Relaxed structures: P63/mmc V2AlC(0001) on Fm-3m CaO(100)

5 cells of V2AlC(0001) on 3 of CaO(100), with [1-100] along [001]; the film is strained by −0.1% and −3.9% in the plane and +1.2% along its normal. The learned potential PET-MAD placed the film on the substrate, for up to three pairs of terminations. DFT then relaxed up to 6 Å on each side of the interface, with the rest of the substrate held and the rest of the film rigid, and the same atoms of each slab alone.

The interface (10 Al, 10 C, 24 Ca, 24 O and 20 V atoms), relaxed in r2SCAN+rVV10:
88
Lattice="3.3892 3.3892 0 -6.7783 3.3892 0 0 0 44.8" pbc="T T F"
Ca -1.694 1.692 7.146
Ca -5.083 5.081 7.146
Ca -1.694 5.081 7.146
O -3.39 3.386 7.176
O -0.001 3.386 7.176
O -3.39 6.775 7.176
O -1.695 1.694 9.521
O 1.694 1.694 9.521
Ca -3.389 3.388 9.511
Ca 0.001 3.388 9.511
O -1.695 5.084 9.521
Ca -3.389 6.777 9.511
O 0 0 11.903
Ca -1.695 1.695 11.903
Ca 1.695 1.695 11.903
O -3.389 3.389 11.903
O 0 3.389 11.903
Ca -1.695 5.084 11.903
Ca 0 0 14.3
O -1.695 1.695 14.3
O 1.695 1.695 14.3
Ca -3.389 3.389 14.3
Ca 0 3.389 14.3
O -1.695 5.084 14.3
O 0 0 16.696
Ca -1.695 1.695 16.696
Ca 1.695 1.695 16.696
O -3.389 3.389 16.696
O 0 3.389 16.696
Ca -1.695 5.084 16.696
Ca 0 0 19.093
O -1.695 1.695 19.093
O 1.695 1.695 19.093
Ca -3.389 3.389 19.093
Ca 0 3.389 19.093
O -1.695 5.084 19.093
Ca -1.693 1.696 21.434
O -0.028 0.032 21.488
O -3.358 3.362 21.488
O 0.003 3.392 21.481
Ca -5.08 5.083 21.48
Ca -1.696 5.088 21.479
O 1.636 1.754 23.735
O -1.636 5.028 23.731
Ca -3.438 3.444 23.93
Ca 0.002 3.393 23.867
Ca -3.334 6.73 23.929
O -1.692 1.695 24.36
V -1.728 1.663 26.307
V 1.063 2.279 26.652
V -1.098 4.449 26.654
V -3.76 3.738 26.832
V -3.034 6.396 26.833
C -0.574 2.806 27.643
C -3.267 2.116 27.748
C 2.122 3.505 27.739
C -5.326 4.179 27.898
C -2.589 4.833 27.9
V -0.16 1.28 28.925
V -2.102 3.221 28.923
V 0.566 3.947 28.859
V -4.832 2.575 29.007
V -4.199 5.33 29.007
Al -1.676 1.706 31.125
Al 1.036 2.384 31.125
Al -3.709 3.74 31.125
Al -0.998 4.418 31.125
Al -3.031 6.451 31.125
V -0.105 1.242 33.288
V -4.85 2.598 33.288
V -2.139 3.275 33.288
V 0.572 3.953 33.288
V -4.173 5.309 33.288
C -3.274 2.141 34.444
C -0.562 2.819 34.444
C 2.149 3.497 34.444
C -5.307 4.175 34.444
C -2.596 4.852 34.444
V -1.696 1.685 35.583
V 1.015 2.362 35.583
V -3.73 3.718 35.583
V -1.019 4.396 35.583
V -3.052 6.429 35.583
Al -0.124 1.222 37.795
Al -4.869 2.578 37.795
Al -2.158 3.256 37.795
Al 0.554 3.934 37.795
Al -4.191 5.289 37.795

The strained slab of P63/mmc V2AlC(0001) alone (10 Al, 10 C and 20 V atoms), relaxed in r2SCAN+rVV10:
40
Lattice="3.3892 3.3892 0 -6.7783 3.3892 0 0 0 25.6" pbc="T T F"
V -1.718 1.673 7.245
V 0.994 2.351 7.245
V -3.752 3.707 7.245
V -1.04 4.386 7.245
V -3.074 6.419 7.246
C -3.284 2.137 8.328
C -0.573 2.815 8.327
C 2.138 3.493 8.328
C -5.318 4.171 8.328
C -2.607 4.849 8.327
V -0.11 1.244 9.497
V -4.855 2.599 9.497
V -2.144 3.277 9.497
V 0.567 3.955 9.497
V -4.177 5.311 9.497
Al -1.677 1.71 11.68
Al 1.034 2.388 11.68
Al -3.711 3.744 11.68
Al -1 4.422 11.68
Al -3.033 6.455 11.68
V -0.107 1.246 13.843
V -4.852 2.601 13.843
V -2.141 3.279 13.843
V 0.571 3.957 13.843
V -4.174 5.313 13.843
C -3.275 2.145 14.999
C -0.564 2.823 14.999
C 2.147 3.501 14.999
C -5.309 4.178 14.999
C -2.598 4.856 14.999
V -1.698 1.688 16.138
V 1.013 2.366 16.138
V -3.732 3.722 16.138
V -1.02 4.4 16.138
V -3.054 6.433 16.138
Al -0.126 1.226 18.35
Al -4.871 2.582 18.35
Al -2.159 3.26 18.35
Al 0.552 3.938 18.35
Al -4.193 5.293 18.35

The interface (10 Al, 10 C, 24 Ca, 24 O and 20 V atoms), relaxed in r2SCAN+rVV10:
88
Lattice="3.3892 3.3892 0 -6.7783 3.3892 0 0 0 44.8" pbc="T T F"
Ca -1.694 1.692 6.987
O -3.39 3.386 7.018
O -0.001 3.386 7.018
Ca -5.083 5.081 6.987
Ca -1.694 5.081 6.987
O -3.39 6.775 7.018
O -1.695 1.694 9.363
O 1.694 1.694 9.363
Ca -3.389 3.388 9.353
Ca 0.001 3.388 9.353
O -1.695 5.084 9.363
Ca -3.389 6.777 9.353
O 0 0 11.745
Ca -1.695 1.695 11.745
Ca 1.695 1.695 11.745
O -3.389 3.389 11.745
O 0 3.389 11.745
Ca -1.695 5.084 11.745
Ca 0 0 14.141
O -1.695 1.695 14.141
O 1.695 1.695 14.141
Ca -3.389 3.389 14.141
Ca 0 3.389 14.141
O -1.695 5.084 14.141
O 0 0 16.538
Ca -1.695 1.695 16.538
Ca 1.695 1.695 16.538
O -3.389 3.389 16.538
O 0 3.389 16.538
Ca -1.695 5.084 16.538
Ca 0 0 18.934
O -1.695 1.695 18.934
O 1.695 1.695 18.934
Ca -3.389 3.389 18.934
Ca 0 3.389 18.934
O -1.695 5.084 18.934
O -0.037 0.037 21.323
Ca -1.691 1.698 21.276
Ca 1.693 1.698 21.316
O -3.351 3.352 21.323
Ca -1.691 5.082 21.315
O 0.004 3.393 21.358
O 1.674 1.709 23.544
O -1.679 5.064 23.543
Ca -3.447 3.447 23.748
Ca -3.331 6.719 23.747
Ca 0.009 3.398 23.81
O -1.673 1.713 24.287
Al -1.691 1.695 26.169
Al 1.073 2.409 26.838
Al -0.967 4.454 26.836
Al -3.68 3.727 26.886
Al -3.053 6.476 26.889
V -0.099 1.275 28.969
V -4.837 2.614 28.992
V -2.106 3.279 28.963
V 0.614 3.992 28.968
V -4.155 5.324 28.994
C -3.258 2.156 30.124
C -0.535 2.843 30.11
C 2.169 3.507 30.127
C -5.306 4.185 30.124
C -2.58 4.848 30.124
V -1.68 1.692 31.269
V 1.026 2.368 31.268
V -3.719 3.718 31.274
V -1.003 4.398 31.267
V -3.041 6.43 31.274
Al -0.127 1.213 33.442
Al -4.871 2.569 33.442
Al -2.16 3.247 33.442
Al 0.551 3.925 33.442
Al -4.194 5.28 33.442
V -1.694 1.681 35.609
V 1.018 2.359 35.609
V -3.727 3.715 35.609
V -1.016 4.393 35.609
V -3.049 6.426 35.609
C -3.272 2.137 36.771
C -0.561 2.815 36.771
C 2.15 3.493 36.771
C -5.306 4.17 36.771
C -2.595 4.848 36.771
V -0.107 1.234 37.872
V -4.852 2.59 37.872
V -2.141 3.267 37.872
V 0.571 3.945 37.872
V -4.174 5.301 37.872

The strained slab of P63/mmc V2AlC(0001) alone (10 Al, 10 C and 20 V atoms), relaxed in r2SCAN+rVV10:
40
Lattice="3.3892 3.3892 0 -6.7783 3.3892 0 0 0 25.6" pbc="T T F"
Al -1.633 1.742 7.287
Al 1.078 2.42 7.287
Al -3.667 3.776 7.287
Al -0.955 4.454 7.287
Al -2.989 6.487 7.287
V -0.064 1.281 9.451
V -4.809 2.637 9.451
V -2.098 3.314 9.451
V 0.614 3.992 9.451
V -4.131 5.348 9.451
C -3.239 2.17 10.601
C -0.528 2.848 10.601
C 2.184 3.526 10.601
C -5.272 4.204 10.601
C -2.561 4.882 10.601
V -1.665 1.706 11.749
V 1.046 2.384 11.749
V -3.699 3.74 11.749
V -0.988 4.417 11.749
V -3.021 6.451 11.749
Al -0.108 1.233 13.919
Al -4.853 2.588 13.919
Al -2.141 3.266 13.919
Al 0.57 3.944 13.919
Al -4.175 5.3 13.919
V -1.675 1.701 16.086
V 1.036 2.379 16.086
V -3.708 3.734 16.086
V -0.997 4.412 16.086
V -3.031 6.446 16.086
C -3.254 2.156 17.249
C -0.542 2.834 17.249
C 2.169 3.512 17.249
C -5.287 4.19 17.249
C -2.576 4.868 17.249
V -0.088 1.254 18.349
V -4.833 2.609 18.349
V -2.122 3.287 18.349
V 0.59 3.965 18.349
V -4.155 5.321 18.349
